Relaxed structures from a DFT study of H2Se adsorbed on Ru(0001), with a quarter layer of O in hcp hollows (2×2)

They can include metastable forms and reference structures, such as a clean host or a free molecule. Learned potentials proposed many of the starting structures, and made any amorphous part.

A slab (H2O4Ru64Se), relaxed in r2SCAN+rVV10 with the first 32 atoms held:
71
Lattice="10.788 0 0 -5.394 9.3427 0 0 0 24" pbc="T T F"
Ru 0 1.557 5
Ru 2.697 1.557 5
Ru 5.394 1.557 5
Ru 8.091 1.557 5
Ru -1.349 3.893 5
Ru 1.349 3.893 5
Ru 4.045 3.893 5
Ru 6.743 3.893 5
Ru -2.697 6.229 5
Ru 0 6.229 5
Ru 2.697 6.229 5
Ru 5.394 6.229 5
Ru -4.045 8.564 5
Ru -1.349 8.564 5
Ru 1.349 8.564 5
Ru 4.045 8.564 5
Ru 1.349 0.779 7.126
Ru 4.045 0.779 7.126
Ru 6.743 0.779 7.126
Ru 9.44 0.779 7.126
Ru 0 3.114 7.126
Ru 2.697 3.114 7.126
Ru 5.394 3.114 7.126
Ru 8.091 3.114 7.126
Ru -1.349 5.45 7.126
Ru 1.349 5.45 7.126
Ru 4.045 5.45 7.126
Ru 6.743 5.45 7.126
Ru -2.697 7.786 7.126
Ru 0 7.786 7.126
Ru 2.697 7.786 7.126
Ru 5.394 7.786 7.126
Ru 0.006 1.554 9.216
Ru 5.401 1.553 9.214
Ru -2.69 6.225 9.214
Ru 2.704 6.225 9.213
Ru 2.701 1.529 9.273
Ru 8.095 1.529 9.274
Ru -1.322 3.904 9.274
Ru 1.325 3.907 9.27
Ru 4.074 3.903 9.271
Ru 6.718 3.907 9.268
Ru 0.004 6.198 9.269
Ru 5.399 6.199 9.271
Ru -4.019 8.575 9.273
Ru -1.373 8.578 9.265
Ru 1.378 8.576 9.269
Ru 4.021 8.578 9.27
Ru 2.698 3.116 11.266
Ru 8.09 3.115 11.266
Ru -0.004 7.788 11.311
Ru 5.393 7.785 11.266
Ru 1.435 0.729 11.364
Ru 3.966 0.744 11.352
Ru 6.831 0.741 11.358
Ru 9.364 0.736 11.363
Ru 0 3.201 11.362
Ru 5.394 3.203 11.364
Ru -1.272 5.392 11.358
Ru 1.279 5.395 11.356
Ru 4.133 5.4 11.362
Ru 6.666 5.406 11.364
Ru -2.707 7.871 11.352
Ru 2.711 7.873 11.356
O 0.009 1.552 12.494
O 5.401 1.556 12.504
O -2.693 6.224 12.504
O 2.709 6.222 12.491
Se 0.106 7.726 13.829
H -1.27 7.3 14.172
H -0.216 9.13 14.174

A slab (H2O4Ru64Se), relaxed in r2SCAN+rVV10 with the first 32 atoms held:
71
Lattice="10.788 0 0 -5.394 9.3427 0 0 0 24" pbc="T T F"
Ru 0 1.557 5
Ru 2.697 1.557 5
Ru 5.394 1.557 5
Ru 8.091 1.557 5
Ru -1.349 3.893 5
Ru 1.349 3.893 5
Ru 4.045 3.893 5
Ru 6.743 3.893 5
Ru -2.697 6.229 5
Ru 0 6.229 5
Ru 2.697 6.229 5
Ru 5.394 6.229 5
Ru -4.045 8.564 5
Ru -1.349 8.564 5
Ru 1.349 8.564 5
Ru 4.045 8.564 5
Ru 1.349 0.779 7.126
Ru 4.045 0.779 7.126
Ru 6.743 0.779 7.126
Ru 9.44 0.779 7.126
Ru 0 3.114 7.126
Ru 2.697 3.114 7.126
Ru 5.394 3.114 7.126
Ru 8.091 3.114 7.126
Ru -1.349 5.45 7.126
Ru 1.349 5.45 7.126
Ru 4.045 5.45 7.126
Ru 6.743 5.45 7.126
Ru -2.697 7.786 7.126
Ru 0 7.786 7.126
Ru 2.697 7.786 7.126
Ru 5.394 7.786 7.126
Ru 0.007 1.553 9.214
Ru 5.4 1.554 9.216
Ru -2.69 6.225 9.213
Ru 2.704 6.225 9.214
Ru 2.701 1.529 9.274
Ru 8.095 1.529 9.273
Ru -1.32 3.903 9.271
Ru 1.324 3.907 9.268
Ru 4.072 3.904 9.274
Ru 6.719 3.907 9.27
Ru 0.005 6.199 9.271
Ru 5.398 6.198 9.269
Ru -4.016 8.576 9.269
Ru -1.373 8.578 9.27
Ru 1.375 8.575 9.273
Ru 4.021 8.579 9.265
Ru 2.696 3.115 11.266
Ru 8.092 3.115 11.266
Ru 0 7.785 11.266
Ru 5.39 7.788 11.311
Ru 1.437 0.741 11.358
Ru 3.97 0.736 11.363
Ru 6.829 0.729 11.363
Ru 9.36 0.744 11.352
Ru 0 3.203 11.364
Ru 5.394 3.201 11.362
Ru -1.261 5.4 11.362
Ru 1.272 5.406 11.364
Ru 4.122 5.392 11.358
Ru 6.674 5.395 11.356
Ru -2.683 7.873 11.356
Ru 2.687 7.872 11.352
O 0.006 1.556 12.504
O 5.403 1.552 12.494
O -2.685 6.222 12.491
O 2.701 6.224 12.504
Se 5.501 7.723 13.829
H 4.125 7.295 14.172
H 5.177 9.127 14.173

A slab (H2O4Ru64Se), relaxed in r2SCAN+rVV10 with the first 32 atoms held:
71
Lattice="10.788 0 0 -5.394 9.3427 0 0 0 24" pbc="T T F"
Ru 0 1.557 5
Ru 2.697 1.557 5
Ru 5.394 1.557 5
Ru 8.091 1.557 5
Ru -1.349 3.893 5
Ru 1.349 3.893 5
Ru 4.045 3.893 5
Ru 6.743 3.893 5
Ru -2.697 6.229 5
Ru 0 6.229 5
Ru 2.697 6.229 5
Ru 5.394 6.229 5
Ru -4.045 8.564 5
Ru -1.349 8.564 5
Ru 1.349 8.564 5
Ru 4.045 8.564 5
Ru 1.349 0.779 7.126
Ru 4.045 0.779 7.126
Ru 6.743 0.779 7.126
Ru 9.44 0.779 7.126
Ru 0 3.114 7.126
Ru 2.697 3.114 7.126
Ru 5.394 3.114 7.126
Ru 8.091 3.114 7.126
Ru -1.349 5.45 7.126
Ru 1.349 5.45 7.126
Ru 4.045 5.45 7.126
Ru 6.743 5.45 7.126
Ru -2.697 7.786 7.126
Ru 0 7.786 7.126
Ru 2.697 7.786 7.126
Ru 5.394 7.786 7.126
Ru 0.003 1.548 9.219
Ru 5.406 1.555 9.224
Ru -2.694 6.223 9.211
Ru 2.699 6.235 9.224
Ru 2.7 1.528 9.262
Ru 8.088 1.524 9.256
Ru -1.325 3.905 9.256
Ru 1.324 3.901 9.252
Ru 4.076 3.893 9.261
Ru 6.713 3.909 9.266
Ru 0 6.203 9.259
Ru 5.4 6.206 9.275
Ru -4.012 8.574 9.271
Ru -1.372 8.572 9.258
Ru 1.375 8.558 9.257
Ru 4.014 8.564 9.273
Ru 3.988 0.736 11.348
Ru 6.825 0.739 11.343
Ru 9.374 0.801 11.338
Ru 2.698 3.109 11.252
Ru 8.088 3.116 11.253
Ru -0.001 3.215 11.343
Ru -1.27 5.398 11.35
Ru 1.254 5.386 11.332
Ru 4.128 5.373 11.343
Ru 0.013 7.786 11.26
Ru 1.449 0.766 11.382
Ru 5.399 3.201 11.364
Ru 6.672 5.407 11.36
Ru -2.657 7.849 11.386
Ru 5.368 7.784 11.359
Ru 2.706 7.862 11.499
H -4.06 8.496 12.366
O 5.407 1.545 12.49
O 0.019 1.624 12.497
O 2.647 6.056 12.494
O -2.664 6.18 12.509
Se 4.18 8.278 13.516
H 3.916 6.921 14.063

A slab (H2O4Ru64Se), relaxed in rev-vdW-DF2 with the first 32 atoms held:
71
Lattice="10.8452 0 0 -5.4226 9.3922 0 0 0 24.1272" pbc="T T F"
Ru 0 1.565 5.027
Ru 2.711 1.565 5.027
Ru 5.423 1.565 5.027
Ru 8.134 1.565 5.027
Ru -1.356 3.914 5.027
Ru 1.356 3.914 5.027
Ru 4.066 3.914 5.027
Ru 6.779 3.914 5.027
Ru -2.711 6.262 5.027
Ru 0 6.262 5.027
Ru 2.711 6.262 5.027
Ru 5.423 6.262 5.027
Ru -4.066 8.609 5.027
Ru -1.356 8.609 5.027
Ru 1.356 8.609 5.027
Ru 4.066 8.609 5.027
Ru 1.356 0.783 7.164
Ru 4.066 0.783 7.164
Ru 6.779 0.783 7.164
Ru 9.49 0.783 7.164
Ru 0 3.131 7.164
Ru 2.711 3.131 7.164
Ru 5.423 3.131 7.164
Ru 8.134 3.131 7.164
Ru -1.356 5.479 7.164
Ru 1.356 5.479 7.164
Ru 4.066 5.479 7.164
Ru 6.779 5.479 7.164
Ru -2.711 7.827 7.164
Ru 0 7.827 7.164
Ru 2.711 7.827 7.164
Ru 5.423 7.827 7.164
Ru 2.715 1.539 9.32
Ru 8.137 1.539 9.32
Ru 0.006 1.562 9.267
Ru 5.429 1.562 9.265
Ru -1.332 3.924 9.32
Ru 1.333 3.927 9.317
Ru 4.093 3.924 9.317
Ru 6.755 3.927 9.315
Ru 0.003 6.232 9.316
Ru 5.427 6.234 9.317
Ru -2.705 6.258 9.265
Ru 2.718 6.258 9.264
Ru -4.043 8.62 9.32
Ru -1.379 8.623 9.312
Ru 1.383 8.621 9.316
Ru 4.044 8.623 9.317
Ru 2.712 3.132 11.328
Ru 8.133 3.131 11.328
Ru 5.422 7.826 11.328
Ru 1.44 0.734 11.423
Ru 6.865 0.747 11.417
Ru 9.415 0.742 11.422
Ru 3.989 0.751 11.411
Ru -0.001 3.216 11.422
Ru 5.421 3.217 11.424
Ru -1.281 5.422 11.417
Ru 1.288 5.425 11.415
Ru 4.152 5.43 11.422
Ru 6.703 5.437 11.423
Ru -0.005 7.83 11.371
Ru -2.722 7.91 11.411
Ru 2.724 7.912 11.415
O 0.008 1.561 12.56
O 5.428 1.563 12.572
O -2.707 6.258 12.571
O 2.722 6.255 12.559
Se 0.122 7.758 13.901
H -1.27 7.332 14.249
H -0.208 9.176 14.251

A slab (H2O4Ru64Se), relaxed in vdW-DF2 with the first 32 atoms held:
71
Lattice="11.1785 0 0 -5.5893 9.6809 0 0 0 24.8688" pbc="T T F"
Ru 0 1.613 5.181
Ru 2.795 1.613 5.181
Ru 5.589 1.613 5.181
Ru 8.384 1.613 5.181
Ru -1.398 4.034 5.181
Ru 1.398 4.034 5.181
Ru 4.191 4.034 5.181
Ru 6.987 4.034 5.181
Ru -2.795 6.455 5.181
Ru 0 6.455 5.181
Ru 2.795 6.455 5.181
Ru 5.589 6.455 5.181
Ru -4.191 8.874 5.181
Ru -1.398 8.874 5.181
Ru 1.398 8.874 5.181
Ru 4.191 8.874 5.181
Ru 1.398 0.807 7.384
Ru 4.191 0.807 7.384
Ru 6.987 0.807 7.384
Ru 9.782 0.807 7.384
Ru 0 3.227 7.384
Ru 2.795 3.227 7.384
Ru 5.589 3.227 7.384
Ru 8.384 3.227 7.384
Ru -1.398 5.647 7.384
Ru 1.398 5.647 7.384
Ru 4.191 5.647 7.384
Ru 6.987 5.647 7.384
Ru -2.795 8.068 7.384
Ru 0 8.068 7.384
Ru 2.795 8.068 7.384
Ru 5.589 8.068 7.384
Ru 0.005 1.611 9.543
Ru 5.595 1.61 9.541
Ru -2.789 6.451 9.541
Ru 2.8 6.451 9.54
Ru 2.798 1.582 9.608
Ru 8.387 1.581 9.609
Ru -1.368 4.048 9.609
Ru 4.224 4.047 9.608
Ru 1.369 4.051 9.604
Ru 6.958 4.05 9.604
Ru 0.004 6.423 9.611
Ru 5.594 6.42 9.608
Ru -4.163 8.888 9.608
Ru -1.422 8.889 9.606
Ru 1.426 8.887 9.611
Ru 4.163 8.89 9.604
Ru 2.795 3.228 11.668
Ru 8.382 3.228 11.667
Ru -0.004 8.07 11.729
Ru 5.588 8.067 11.667
Ru 1.494 0.751 11.778
Ru 4.098 0.77 11.764
Ru 7.09 0.764 11.77
Ru 9.695 0.759 11.776
Ru -0.002 3.326 11.776
Ru 5.588 3.329 11.78
Ru -1.309 5.579 11.771
Ru 1.317 5.583 11.768
Ru 4.292 5.59 11.779
Ru 6.898 5.597 11.78
Ru -2.809 8.168 11.764
Ru 2.811 8.169 11.768
O 0.008 1.609 12.906
O 5.596 1.608 12.912
O 2.804 6.449 12.901
O -2.787 6.451 12.912
Se 0.119 8.001 14.408
H -1.275 7.572 14.737
H -0.211 9.421 14.738

A slab (H2O4Ru64Se), relaxed in RPBE with the first 32 atoms held:
71
Lattice="10.939 0 0 -5.4695 9.4735 0 0 0 24.336" pbc="T T F"
Ru 0 1.579 5.07
Ru 2.735 1.579 5.07
Ru 5.47 1.579 5.07
Ru 8.204 1.579 5.07
Ru -1.368 3.947 5.07
Ru 1.368 3.947 5.07
Ru 4.102 3.947 5.07
Ru 6.837 3.947 5.07
Ru -2.735 6.316 5.07
Ru 0 6.316 5.07
Ru 2.735 6.316 5.07
Ru 5.469 6.316 5.07
Ru -4.102 8.684 5.07
Ru -1.368 8.684 5.07
Ru 1.368 8.684 5.07
Ru 4.102 8.684 5.07
Ru 1.368 0.79 7.226
Ru 4.102 0.79 7.226
Ru 6.837 0.79 7.226
Ru 9.572 0.79 7.226
Ru 0 3.158 7.226
Ru 2.735 3.158 7.226
Ru 5.469 3.158 7.226
Ru 8.204 3.158 7.226
Ru -1.368 5.526 7.226
Ru 1.368 5.526 7.226
Ru 4.102 5.526 7.226
Ru 6.837 5.526 7.226
Ru -2.735 7.895 7.226
Ru 0 7.895 7.226
Ru 2.735 7.895 7.226
Ru 5.47 7.895 7.226
Ru 0.006 1.576 9.342
Ru 5.476 1.575 9.34
Ru -2.728 6.313 9.34
Ru 2.74 6.313 9.339
Ru 2.739 1.55 9.402
Ru 8.207 1.55 9.403
Ru -1.34 3.96 9.402
Ru 1.342 3.963 9.399
Ru 4.131 3.959 9.398
Ru 6.812 3.962 9.396
Ru 0.004 6.287 9.405
Ru 5.474 6.285 9.398
Ru -4.074 8.696 9.402
Ru -1.39 8.698 9.401
Ru 1.394 8.695 9.405
Ru 4.076 8.698 9.399
Ru 2.735 3.159 11.418
Ru 8.203 3.159 11.418
Ru 5.468 7.894 11.418
Ru 1.452 0.741 11.519
Ru 9.497 0.748 11.518
Ru 4.022 0.757 11.51
Ru 6.925 0.754 11.515
Ru -0.001 3.244 11.518
Ru 5.468 3.248 11.517
Ru -1.292 5.468 11.516
Ru 1.299 5.471 11.514
Ru 4.19 5.476 11.516
Ru 6.758 5.482 11.517
Ru -0.005 7.897 11.486
Ru -2.747 7.98 11.51
Ru 2.749 7.982 11.514
O 0.008 1.575 12.67
O 5.476 1.586 12.675
O -2.738 6.307 12.675
O 2.753 6.305 12.665
Se 0.137 7.817 14.067
H -1.24 7.39 14.451
H -0.185 9.223 14.453

A slab (H2O4Ru64Se), relaxed in rev-vdW-DF2 with the first 32 atoms held:
71
Lattice="10.8452 0 0 -5.4226 9.3922 0 0 0 24.1272" pbc="T T F"
Ru 0 1.565 5.027
Ru 2.711 1.565 5.027
Ru 5.423 1.565 5.027
Ru 8.134 1.565 5.027
Ru -1.356 3.914 5.027
Ru 1.356 3.914 5.027
Ru 4.066 3.914 5.027
Ru 6.779 3.914 5.027
Ru -2.711 6.262 5.027
Ru 0 6.262 5.027
Ru 2.711 6.262 5.027
Ru 5.423 6.262 5.027
Ru -4.066 8.609 5.027
Ru -1.356 8.609 5.027
Ru 1.356 8.609 5.027
Ru 4.066 8.609 5.027
Ru 1.356 0.783 7.164
Ru 4.066 0.783 7.164
Ru 6.779 0.783 7.164
Ru 9.49 0.783 7.164
Ru 0 3.131 7.164
Ru 2.711 3.131 7.164
Ru 5.423 3.131 7.164
Ru 8.134 3.131 7.164
Ru -1.356 5.479 7.164
Ru 1.356 5.479 7.164
Ru 4.066 5.479 7.164
Ru 6.779 5.479 7.164
Ru -2.711 7.827 7.164
Ru 0 7.827 7.164
Ru 2.711 7.827 7.164
Ru 5.423 7.827 7.164
Ru 2.716 1.537 9.31
Ru 8.139 1.538 9.306
Ru 0.007 1.558 9.272
Ru 5.421 1.561 9.272
Ru -1.329 3.92 9.299
Ru 1.338 3.929 9.301
Ru 4.095 3.923 9.316
Ru 6.754 3.92 9.307
Ru 0.008 6.24 9.304
Ru 5.424 6.238 9.319
Ru -2.706 6.264 9.271
Ru 2.72 6.259 9.262
Ru -4.04 8.605 9.322
Ru -1.376 8.612 9.302
Ru 1.382 8.614 9.307
Ru 4.04 8.621 9.318
Ru 2.711 3.134 11.317
Ru 8.133 3.125 11.314
Ru -0.006 7.83 11.319
Ru 6.843 0.737 11.408
Ru 1.437 0.783 11.416
Ru 4.002 0.752 11.403
Ru 9.398 0.777 11.437
Ru 0 3.236 11.399
Ru 5.418 3.214 11.421
Ru -1.258 5.415 11.393
Ru 1.283 5.434 11.409
Ru 4.14 5.429 11.419
Ru 6.703 5.406 11.402
Ru 5.447 7.821 11.424
Ru 2.674 7.887 11.445
Ru -2.706 7.907 11.521
H 4.103 8.566 12.437
O -0.022 1.648 12.56
O 5.428 1.558 12.562
O -2.663 6.1 12.556
O 2.691 6.21 12.578
Se -4.161 8.146 13.597
H 0.98 0.201 13.885

A slab (H2O4Ru64Se), relaxed in vdW-DF2 with the first 32 atoms held:
71
Lattice="11.1785 0 0 -5.5893 9.6809 0 0 0 24.8688" pbc="T T F"
Ru 0 1.613 5.181
Ru 2.795 1.613 5.181
Ru 5.589 1.613 5.181
Ru 8.384 1.613 5.181
Ru -1.398 4.034 5.181
Ru 1.398 4.034 5.181
Ru 4.191 4.034 5.181
Ru 6.987 4.034 5.181
Ru -2.795 6.455 5.181
Ru 0 6.455 5.181
Ru 2.795 6.455 5.181
Ru 5.589 6.455 5.181
Ru -4.191 8.874 5.181
Ru -1.398 8.874 5.181
Ru 1.398 8.874 5.181
Ru 4.191 8.874 5.181
Ru 1.398 0.807 7.384
Ru 4.191 0.807 7.384
Ru 6.987 0.807 7.384
Ru 9.782 0.807 7.384
Ru 0 3.227 7.384
Ru 2.795 3.227 7.384
Ru 5.589 3.227 7.384
Ru 8.384 3.227 7.384
Ru -1.398 5.647 7.384
Ru 1.398 5.647 7.384
Ru 4.191 5.647 7.384
Ru 6.987 5.647 7.384
Ru -2.795 8.068 7.384
Ru 0 8.068 7.384
Ru 2.795 8.068 7.384
Ru 5.589 8.068 7.384
Ru 0.006 1.607 9.547
Ru 5.586 1.61 9.548
Ru -2.791 6.46 9.549
Ru 2.803 6.453 9.539
Ru 2.806 1.579 9.594
Ru 8.393 1.578 9.593
Ru -1.363 4.04 9.588
Ru 4.226 4.047 9.603
Ru 6.959 4.041 9.593
Ru 1.374 4.052 9.588
Ru 0.008 6.426 9.595
Ru 5.591 6.428 9.612
Ru -4.159 8.867 9.619
Ru -1.422 8.876 9.591
Ru 1.429 8.878 9.596
Ru 4.163 8.884 9.608
Ru 1.49 0.817 11.75
Ru 2.796 3.232 11.652
Ru 8.383 3.215 11.651
Ru -1.286 5.574 11.747
Ru -0.01 8.071 11.66
Ru 4.108 0.765 11.756
Ru 7.063 0.754 11.759
Ru 9.674 0.798 11.794
Ru 0.002 3.348 11.756
Ru 5.585 3.327 11.774
Ru 1.311 5.593 11.763
Ru 4.279 5.586 11.773
Ru 6.901 5.561 11.751
Ru 2.747 8.145 11.806
Ru 5.627 8.056 11.787
Ru -2.801 8.184 11.908
H 4.254 8.817 12.758
O 5.59 1.605 12.899
O -0.005 1.688 12.9
O -2.745 6.285 12.893
O 2.774 6.401 12.917
Se -4.324 8.308 14.092
H 0.915 0.051 14.399

A slab (H2O4Ru64Se), relaxed in RPBE with the first 32 atoms held:
71
Lattice="10.939 0 0 -5.4695 9.4735 0 0 0 24.336" pbc="T T F"
Ru 0 1.579 5.07
Ru 2.735 1.579 5.07
Ru 5.47 1.579 5.07
Ru 8.204 1.579 5.07
Ru -1.368 3.947 5.07
Ru 1.368 3.947 5.07
Ru 4.102 3.947 5.07
Ru 6.837 3.947 5.07
Ru -2.735 6.316 5.07
Ru 0 6.316 5.07
Ru 2.735 6.316 5.07
Ru 5.469 6.316 5.07
Ru -4.102 8.684 5.07
Ru -1.368 8.684 5.07
Ru 1.368 8.684 5.07
Ru 4.102 8.684 5.07
Ru 1.368 0.79 7.226
Ru 4.102 0.79 7.226
Ru 6.837 0.79 7.226
Ru 9.572 0.79 7.226
Ru 0 3.158 7.226
Ru 2.735 3.158 7.226
Ru 5.469 3.158 7.226
Ru 8.204 3.158 7.226
Ru -1.368 5.526 7.226
Ru 1.368 5.526 7.226
Ru 4.102 5.526 7.226
Ru 6.837 5.526 7.226
Ru -2.735 7.895 7.226
Ru 0 7.895 7.226
Ru 2.735 7.895 7.226
Ru 5.47 7.895 7.226
Ru 0.007 1.572 9.347
Ru 5.467 1.575 9.348
Ru -2.73 6.319 9.347
Ru 2.744 6.314 9.337
Ru 2.74 1.547 9.392
Ru 8.21 1.548 9.388
Ru -1.338 3.954 9.38
Ru 1.347 3.965 9.382
Ru 4.133 3.959 9.397
Ru 6.81 3.955 9.389
Ru 0.008 6.292 9.385
Ru 5.471 6.291 9.404
Ru -4.072 8.68 9.409
Ru -1.391 8.687 9.385
Ru 1.397 8.689 9.389
Ru 4.074 8.696 9.401
Ru 2.735 3.161 11.407
Ru 8.203 3.15 11.404
Ru -0.007 7.898 11.41
Ru 6.902 0.744 11.504
Ru 1.448 0.793 11.514
Ru 4.035 0.758 11.501
Ru 9.479 0.785 11.535
Ru 5.465 3.243 11.517
Ru 0 3.266 11.494
Ru -1.268 5.461 11.488
Ru 1.293 5.481 11.504
Ru 4.175 5.474 11.517
Ru 6.761 5.45 11.499
Ru 5.497 7.889 11.527
Ru 2.698 7.956 11.545
Ru -2.736 7.98 11.633
H 4.14 8.642 12.517
O 5.474 1.572 12.669
O -0.021 1.67 12.666
O -2.68 6.14 12.663
O 2.709 6.261 12.685
Se -4.207 8.192 13.731
H 0.987 0.155 14.048
